Relaxed structures from a DFT study of the aqueous cleavage of the Si-Ge bond of Si(GeH3)F2-GeH3 (a cluster model of SiGe) by F⁻; 3 further explicit waters

They can include metastable forms and fragments. Learned potentials proposed many of the starting structures.

The reactants' complex (3 F, 2 Ge, 12 H, 3 O and 1 Si atoms, charge -1, singlet), relaxed in B3LYP-D4 in a continuum of water:
21
pbc="F F F"
F -1.98 -1.797 -1.928
Si -1.36 -0.809 -0.754
F -1.321 0.579 -1.624
Ge -3.079 -0.769 0.908
Ge 0.828 -1.713 -0.404
F 1.611 2.185 0.197
O 3.426 0.715 1.339
O 1.148 2.067 -2.364
O -0.466 0.899 0.957
H -4.152 -1.836 0.602
H -3.751 0.616 0.937
H -2.475 -1.061 2.293
H 1.875 -0.845 -1.124
H 0.9 -3.146 -0.976
H 1.168 -1.765 1.096
H 3.086 -0.19 1.27
H 2.734 1.274 0.888
H 0.312 1.575 -2.384
H 1.358 2.125 -1.391
H -0.215 0.485 1.797
H 0.351 1.408 0.663

The products' complex (3 F, 2 Ge, 12 H, 3 O and 1 Si atoms, charge -1, singlet), relaxed in B3LYP-D4 in a continuum of water:
21
pbc="F F F"
F 1.058 -3.316 -0.58
Si 0.964 -1.686 -0.309
F 2.626 -1.675 0.124
Ge 1.43 -0.186 -2.12
Ge 0.673 2.35 1.178
F -0.717 -1.767 -0.847
O 0.531 -1.244 1.229
O -2.08 -0.6 1.97
O -2.52 0.242 -0.639
H 2.483 0.892 -1.767
H 0.193 0.565 -2.667
H 2.019 -0.962 -3.329
H 0.791 3.887 1.186
H -0.134 1.899 2.407
H 2.081 1.734 1.224
H -0.043 1.905 -0.107
H -0.422 -1.093 1.419
H -2.375 -0.232 1.103
H -1.845 -0.437 -0.856
H -2.656 -1.363 2.124
H -2.056 1.087 -0.742

An intermediate (3 F, 2 Ge, 12 H, 3 O and 1 Si atoms, charge -1, singlet), relaxed in B3LYP-D4 in a continuum of water:
21
pbc="F F F"
F 0.343 0.601 1.442
Si 0.479 1.237 -0.216
F 1.728 0.156 -0.46
Ge -1.743 0.498 -0.745
Ge 1.051 3.365 0.734
F 0.679 1.805 -1.842
O 1.286 -2.252 -1.951
O -0.172 -1.992 2.023
O -0.821 -3.164 -0.376
H -2.441 -0.318 0.369
H -2.654 1.717 -1.036
H -1.77 -0.367 -2.029
H -0.118 3.918 1.585
H 2.259 3.247 1.697
H 1.404 4.458 -0.303
H 0.526 -2.592 -1.423
H 1.519 -1.418 -1.509
H 0.647 -2.373 2.374
H 0.045 -1.052 1.837
H -0.613 -2.747 0.497
H -1.635 -2.727 -0.669

An intermediate (3 F, 2 Ge, 12 H, 3 O and 1 Si atoms, charge -1, singlet), relaxed in B3LYP-D4 in a continuum of water:
21
pbc="F F F"
F -0.141 1.901 -2.065
Si 1.285 1.272 -1.382
F 1.797 0.768 -2.859
Ge 1.933 3.393 -0.496
Ge -2.503 -2.661 1.436
F 2.618 0.513 -0.638
O 0.281 0.127 -0.557
O 1.076 -1.731 0.998
O -2.223 -0.036 -0.61
H 1.58 3.465 1.009
H 3.459 3.619 -0.602
H 1.234 4.587 -1.182
H -2.962 -4.145 1.057
H -3.095 -2.712 2.921
H -1.031 -3.128 1.9
H 0.281 -2.212 1.316
H -0.764 0.091 -0.625
H -2.415 -0.822 -0.012
H 1.502 -1.39 1.801
H -2.555 -0.297 -1.485
H 0.642 -0.602 0.075

An intermediate (3 F, 2 Ge, 12 H, 3 O and 1 Si atoms, charge -1, singlet), relaxed in B3LYP-D4 in a continuum of water:
21
pbc="F F F"
F 2.639 0.162 -2.004
Si 2.099 0.299 -0.475
F 1.489 -1.172 -0.248
Ge 0.723 2.227 -0.384
Ge -1.68 -0.516 -2.281
F 3.513 0.352 0.3
O 1.415 0.436 1.998
O -1.098 -0.489 2.426
O -1.622 -2.381 0.529
H -0.667 1.818 0.118
H 1.369 3.228 0.588
H 0.63 2.851 -1.785
H -0.255 0.152 -2.569
H -2.486 0.858 -2.45
H -1.904 -0.979 -3.799
H 0.509 0.07 2.177
H 2.02 -0.138 2.491
H -1.192 -0.915 3.291
H -1.313 -1.197 1.764
H -1.697 -1.869 -0.327
H -2.491 -2.798 0.639

A reactant or product on its own (2 F, 2 Ge, 6 H and 1 Si atoms, singlet), relaxed in B3LYP-D4 in a continuum of water:
11
pbc="F F F"
F -2.031 0.444 -0.873
Si -0.818 0.117 0.166
F -1.579 0.07 1.608
Ge 0.021 -2.073 -0.325
Ge 0.701 1.97 0.179
H -1.099 -3.116 -0.157
H 0.538 -2.091 -1.774
H 1.18 -2.392 0.636
H -0.047 3.262 0.555
H 1.813 1.694 1.206
H 1.323 2.115 -1.221
